Relaxed structures: amorphous Sn68Si22Mg10 oxide

A learned potential made each cell by melting and quenching, and DFT then relaxed it at 0 K.

A cell of the glass, with its volume free (Mg3O67Si8Sn24), relaxed in r2SCAN+rVV10:
102
Lattice="10.9356 0 0 0 10.9356 0 0 0 10.9356" pbc="T T T"
Sn 6.183 0.174 0.244
O 1.48 10.525 0.56
O 2.59 8.076 0.73
Sn 3.477 9.898 0.849
O 2.535 5.635 0.959
O 6.383 7.24 1.078
O 7.474 1.384 1.172
Si 2.852 4.031 1.232
O 7.341 4.241 1.222
Sn 10.45 3.68 1.507
O 5.422 9.803 1.604
Sn 8.089 6.097 1.687
O 1.46 3.416 1.922
O 9.774 10.92 1.953
O 10.024 5.483 2.09
O 3.943 3.786 2.39
Sn 2.153 7.09 2.424
O 0.541 8.249 2.387
Sn 0.611 10.361 2.488
O 8.561 7.841 2.59
Mg 6.722 8.699 2.597
O 2.679 10.053 2.75
Mg 6.017 4.058 2.774
Sn 8.363 0.981 2.985
O 9.754 2.602 2.988
O 3.857 7.256 3.281
O 6.641 2.229 3.447
Mg 2.546 2.676 3.513
O 7.199 5.477 3.512
O 7.319 10.328 3.669
Sn 10.161 7.631 3.756
O 1.288 1.008 3.919
O 0.95 6.265 4.022
O 4.037 1.476 4.114
O 6.208 7.939 4.281
O 10.672 9.528 4.384
Si 5.51 2.044 4.575
Sn 2.981 10.756 4.627
O 9.242 0.937 4.837
O 1.273 3.651 4.78
Sn 10.582 2.426 4.897
O 5.113 3.611 4.851
O 4.721 9.824 5.041
O 3.087 5.356 5.062
Sn 4.327 7.781 5.134
Si 1.472 5.231 5.194
O 2.308 8.91 5.22
Sn 7.319 6.545 5.262
O 9.241 7.068 5.348
O 9.457 3.926 5.512
Sn 6.66 9.977 5.534
O 6.141 1.159 5.778
Si 4.373 4.683 5.83
O 5.353 5.965 5.874
Sn 10.218 10.465 6.078
O 2.855 0.261 6.625
O 0.166 1.316 6.582
O 6.744 8.188 6.581
O 0.98 5.682 6.661
O 8.405 10.127 6.701
O 3.769 4.006 7.129
O 7.709 5.728 7.109
O 3.87 7.807 7.079
O 6.573 3.456 7.26
Sn 8.651 3.926 7.286
Sn 2.37 9.048 7.266
O 0.436 9.556 7.455
O 6.14 10.466 7.729
Sn 6.411 1.536 7.816
O 8.768 2.007 7.89
Si 2.933 0.914 8.131
O 10.731 3.867 8.07
Si 0.64 5.277 8.217
Sn 7.45 8.989 8.249
O 4.356 1.704 8.343
Sn 10.735 1.908 8.557
O 1.902 2.107 8.568
Sn 6.403 5.265 8.68
O 9.185 8.398 8.789
O 10.547 6.262 8.909
O 2.576 10.453 8.928
O 1.839 8.031 8.974
Sn 3.723 3.657 9.075
O 1.978 5.144 9.132
O 6.619 7.207 9.242
O 8.17 4.414 9.259
O 4.431 5.652 9.273
O 10.398 0.274 9.517
O 7.02 1.29 9.704
O 5.736 3.646 9.804
Sn 0.691 9.707 9.767
Si 9.759 7.324 9.865
Sn 3.039 6.875 10.032
O 4.536 8.336 10.282
O 6.939 9.393 10.32
Sn 7.682 2.999 10.632
Si 6.087 7.969 10.606
O 10.773 8.234 10.741
O 9.787 2.862 10.784
O 3.061 3.216 10.83
O 8.725 6.559 10.793
O 4.272 0.538 10.881

A cell of the glass, with its volume free (Mg4O64Si7Sn23), relaxed in r2SCAN+rVV10:
98
Lattice="10.8431 0 0 0 10.8431 0 0 0 10.8431" pbc="T T T"
Sn 5.34 1.268 0.04
Sn 2.137 3.27 0.013
Sn 8.146 7.8 0.067
O 1.474 9.295 0.081
Sn 9.179 4.713 0.25
O 7.237 1.745 0.511
O 3.405 1.738 0.559
Mg 3.575 6.129 0.691
Sn 5.249 9.035 0.871
O 7.41 5.937 1.063
O 9.53 0.663 1.421
O 7.326 9.248 1.353
Si 1.896 8.717 1.519
O 9.226 3.21 1.59
O 5.383 0.028 1.718
Si 8.358 1.779 1.665
O 1.883 7.084 1.663
O 5.111 7.216 1.662
O 10.299 5.468 1.754
O 9.226 7.932 1.848
O 1.745 3.765 1.887
O 4.913 4.804 1.874
O 3.343 9.357 1.942
Si 6.103 5.962 2.062
Sn 3.579 0.55 2.495
O 1.62 0.888 2.62
O 0.724 9.065 2.634
Si 8.162 8.91 2.725
Sn 0.032 7.053 2.827
O 4.741 2.084 2.886
Sn 10.612 0.109 2.969
Sn 0.008 3.915 2.978
O 7.778 1.766 3.181
Sn 4.319 3.805 3.551
O 6.637 5.958 3.556
O 9.05 9.906 3.604
O 6.912 8.611 3.691
O 10.731 2.168 3.921
O 0.701 5.529 4.128
O 9.593 7.349 4.326
O 9.211 4.275 4.377
O 3.217 0.221 4.538
O 2.592 3.2 4.569
Sn 7.74 2.945 4.745
O 3.941 5.455 4.664
Sn 1.623 1.428 4.782
O 5.951 3.79 4.86
O 0.172 10.762 4.958
Si 6.545 9.023 5.212
Sn 5.902 5.903 5.414
O 5.657 10.363 5.414
Mg 9.9 9.045 5.513
Sn 9.884 5.773 5.655
O 5.507 7.863 5.667
Sn 2.573 4.721 6.019
O 2.232 8.851 6.005
O 7.923 9.202 6.048
O 8.233 1.81 6.246
O 7.795 5.854 6.159
Sn 3.88 9.964 6.153
O 0.685 4.178 6.426
O 0.008 7.449 6.461
Mg 10.033 0.922 6.595
O 1.133 1.546 6.739
Si 1.534 7.727 6.974
O 2.368 6.364 7.052
O 3.568 3.535 7.235
O 5.003 5.879 7.269
O 3.555 0.719 7.35
O 9.942 10.004 7.43
O 6.728 3.816 7.521
O 9.64 5.09 7.612
O 4.279 8.942 7.9
Si 2.166 1.231 7.974
O 7.293 7.589 8.069
Sn 8.117 9.487 8.075
O 9.746 2.004 8.297
Sn 7.66 2.205 8.336
Sn 0.041 3.623 8.261
Sn 7.784 5.504 8.268
O 1.415 8.291 8.498
O 7.176 0.299 8.627
Sn 4.862 4.171 8.57
Sn 5.311 7.374 8.667
O 1.651 0.012 8.915
O 1.822 2.542 8.942
Mg 0.074 9.614 9.182
O 5.582 2.406 9.303
Sn 2.917 9.321 9.418
O 6.038 5.611 9.51
O 8.233 3.826 9.585
O 9.132 9.122 9.804
O 9.026 6.325 9.893
O 0.242 4.109 10.217
O 3.458 4.602 10.176
O 3.826 7.645 10.19
O 6.346 8.359 10.162
O 4.477 10.331 10.263

A cell of the glass, with its volume free (Mg3O65Si8Sn23), relaxed in r2SCAN+rVV10:
99
Lattice="10.7091 0 0 0 10.7091 0 0 0 10.7091" pbc="T T T"
O 4.136 4.68 0.219
Sn 4.999 2.755 0.329
O 2.152 8.27 0.577
O 6.856 3.678 0.691
O 6.522 9.435 0.705
O 6.204 1.217 0.796
O 4.53 7.431 0.815
Sn 0.344 7.583 1.006
Si 3.625 8.81 1.112
O 0.475 3.109 1.247
O 6.625 6.181 1.307
O 0.077 9.691 1.281
O 9.046 0.848 1.55
O 3.602 2.33 1.655
O 9.699 6.245 1.822
Sn 8.063 4.867 1.887
Sn 4.576 5.811 1.999
Sn 2.017 3.125 2.428
O 3.75 9.644 2.417
Sn 7.224 1.361 2.551
O 2.661 5.083 2.593
O 0.912 7.551 2.929
O 5.535 4.447 3.034
Sn 10.226 10.581 2.987
O 8.062 3.151 3.108
O 0.904 1.437 3.225
O 6.697 10.236 3.248
O 9.018 8.811 3.316
O 4.028 7.109 3.527
O 5.498 1.748 3.738
Sn 9.91 6.816 3.784
Mg 4.731 10.561 3.768
O 8.348 5.498 3.871
O 6.783 7.64 3.914
Si 7.516 9.054 3.977
O 8.877 0.82 4.123
Sn 2.304 6.196 4.348
O 2.681 2.964 4.392
O 0.467 5.351 4.441
Sn 4.728 3.419 4.603
O 0.42 10.186 4.818
O 3.203 0.198 5.081
Sn 1.622 1.319 5.075
Sn 8.163 3.87 5.106
Sn 5.304 7.042 5.134
O 2.09 8.189 5.052
O 4.086 5.273 5.257
O 5.166 9.192 5.48
O 10.196 7.725 5.564
O 7.815 9.64 5.559
Si 8.426 0.469 5.655
O 9.945 3.202 5.706
Si 0.67 8.791 5.691
O 7.304 1.611 5.819
O 6.306 3.888 5.881
Sn 3.335 9.315 6.277
Mg 0.052 5.1 6.435
O 1.812 5.957 6.544
O 8.73 5.432 6.562
O 6.707 7.179 6.569
O 9.521 0.546 6.821
O 4.223 2.282 6.834
O 4.014 7.388 6.752
O 1.327 1.798 7.009
Mg 6.523 9.181 7.132
O 1.254 9.272 7.122
Sn 6.16 2.22 7.395
Si 7.885 6.506 7.431
Sn 10.006 2.33 7.559
Si 2.95 6.443 7.571
O 8.809 7.787 7.914
O 8.067 2.942 7.979
O 3.405 10.313 8
O 6.364 0.331 8.105
O 10.691 4.148 8.2
Sn 2.924 1.597 8.319
O 3.577 5.197 8.404
O 7.229 5.906 8.822
O 2.542 7.428 8.754
O 6.031 8.578 8.956
O 5.767 3.321 9.088
Si 9.283 8.417 9.332
Sn 2.084 9.207 9.305
O 9.054 10.018 9.37
O 2.334 3.196 9.52
Sn 7.56 4.089 9.536
O 1.31 0.298 9.645
O 10.032 2.087 9.609
O 4.316 1.358 9.728
O 0.16 8.141 9.721
Si 2.926 4.736 9.806
Sn 5.663 10.45 9.937
Sn 0.242 3.888 10.174
O 1.568 5.429 10.423
O 3.848 9.643 10.422
Sn 10.17 0.376 10.594
Sn 6.577 7.641 10.645
O 8.589 7.648 10.561
O 9.114 4.578 10.698

A cell of the glass, with its volume free (Mg3O67Si8Sn24), relaxed in r2SCAN+rVV10:
102
Lattice="10.8567 0 0 0 10.8567 0 0 0 10.8567" pbc="T T T"
O 10.523 3.871 0.091
O 3.002 7.97 0.116
O 8.019 4.76 0.208
O 8.724 10.055 0.182
Sn 3.659 2.246 0.257
O 5.703 6.303 0.289
Sn 6.931 0.165 0.357
O 4.087 4.158 0.41
O 2.963 0.134 0.935
O 5.572 9.474 0.911
O 7.813 2.096 1.107
O 1.847 2.415 1.077
Si 4.98 5.201 1.223
Si 7.768 3.718 1.374
Sn 1.969 6.814 1.436
Sn 10.014 8.884 1.376
O 8.198 7.707 1.634
O 10.354 1.547 1.917
Sn 0.263 3.581 1.878
O 0.091 7.243 1.918
O 6.216 4.202 2.006
O 4.517 1.776 2.18
O 3.974 6.095 2.161
Sn 1.395 0.891 2.338
Sn 4.495 10.56 2.312
O 6.787 0.076 2.417
O 1.485 5.042 2.433
O 0.68 9.886 2.428
O 8.972 3.908 2.567
Sn 8.627 0.997 2.82
O 2.745 8.197 2.856
Sn 7.063 8.771 2.888
O 8.955 9.852 2.941
O 6.226 6.842 3.423
O 2.873 0.063 3.518
O 1.123 2.702 3.581
Sn 5.386 2.897 3.62
O 5.199 9.166 3.603
O 7.267 2.257 3.778
Sn 4.189 7.278 3.95
O 3.998 4.129 3.98
Sn 1.633 9.239 4.183
Sn 2.122 4.179 4.545
O 9.545 1.762 4.591
Sn 8.489 3.63 4.612
O 2.528 6.201 4.668
O 0.856 0.233 4.798
O 4.823 1.256 4.774
O 7.867 8.315 4.801
O 8.964 5.614 4.853
O 6.561 4.342 5.119
Sn 7.072 6.422 5.218
O 7.091 10.741 5.225
Mg 2.812 1.049 5.259
O 0.707 7.929 5.279
O 3.283 8.888 5.47
Si 10.406 0.784 5.604
O 0.63 5.077 5.678
O 5.083 6.794 5.749
Si 8.076 9.577 5.848
O 9.519 10.292 5.833
Si 5.894 0.749 5.87
Si 1.404 6.599 5.987
O 2.451 2.801 6.081
O 8.738 3.524 6.603
O 6.348 2.054 6.721
Sn 9.7 5.328 6.859
O 2.486 0.22 7.001
O 0.025 1.345 7.033
O 2.658 6.396 7.071
O 5.187 10.8 7.1
O 7.66 5.956 7.153
Si 4.284 6.384 7.193
O 7.561 9.002 7.221
Sn 6.719 4.067 7.333
O 0.174 6.781 7.293
Sn 3.629 9.406 7.423
O 4.937 4.982 7.597
Mg 0.631 10.462 7.891
Sn 1.938 2.053 7.957
O 4.57 7.689 8.123
O 10.086 9.266 8.31
O 1.827 8.853 8.393
Sn 5.618 1.404 8.672
O 1.362 3.708 8.838
O 9.837 4.915 8.762
O 3.715 2.154 9.014
O 6.59 3.133 9.034
Sn 0.283 7.668 9.121
Sn 8.289 9.239 9.062
O 7.175 0.152 9.204
O 4.119 9.966 9.335
O 1.391 0.638 9.411
Si 0.291 4.588 9.654
O 6.817 8.129 9.78
O 9.288 7.457 9.968
O 1.016 6.033 10.139
Mg 4.882 8.157 10.184
Sn 2.318 9.836 10.244
O 5.397 1.315 10.696
O 0.515 9.019 10.701
Sn 7.668 6.669 10.831
